Relaxed structures: AuIn2 with Cu on 1 of 7 Au sites and Zn on 1 of 14 In sites

The cell and atoms relaxed within their starting symmetry. The learned potential PET-MAD chose the sites of any additives.

The crystal (Au6CuIn13Zn), relaxed in r2SCAN:
{"group": "R3", "cell": {"a": 12.136, "c": 11.252}, "sites": [["Au", "9b", 0.0494, 0.8095, 0.2397], ["Au", "9b", 0.147, 0.4335, 0.5683], ["Cu", "3a", 0, 0, 0.5748], ["In", "3a", 0, 0, 0.3295], ["In", "9b", 0.0465, 0.8115, 0.9867], ["In", "9b", 0.047, 0.8151, 0.4905], ["In", "9b", 0.1417, 0.4278, 0.8212], ["In", "9b", 0.1513, 0.4411, 0.3214], ["Zn", "3a", 0, 0, 0.8123]]}
